Relaxed crystal structures

Zn2TiO4 (P4322), relaxed in HSE06:
{"group": "P4_322", "cell": {"a": 6.004, "c": 8.401}, "sites": [["Zn", "4a", 0, 0.2443, 0], ["Zn", "4c", 0.2534, 0.2534, 0.625], ["Ti", "4b", 0.5, 0.2386, 0], ["O", "8d", 0.0265, 0.2663, 0.2508], ["O", "8d", 0.2663, 0.4844, 0.0183]]}
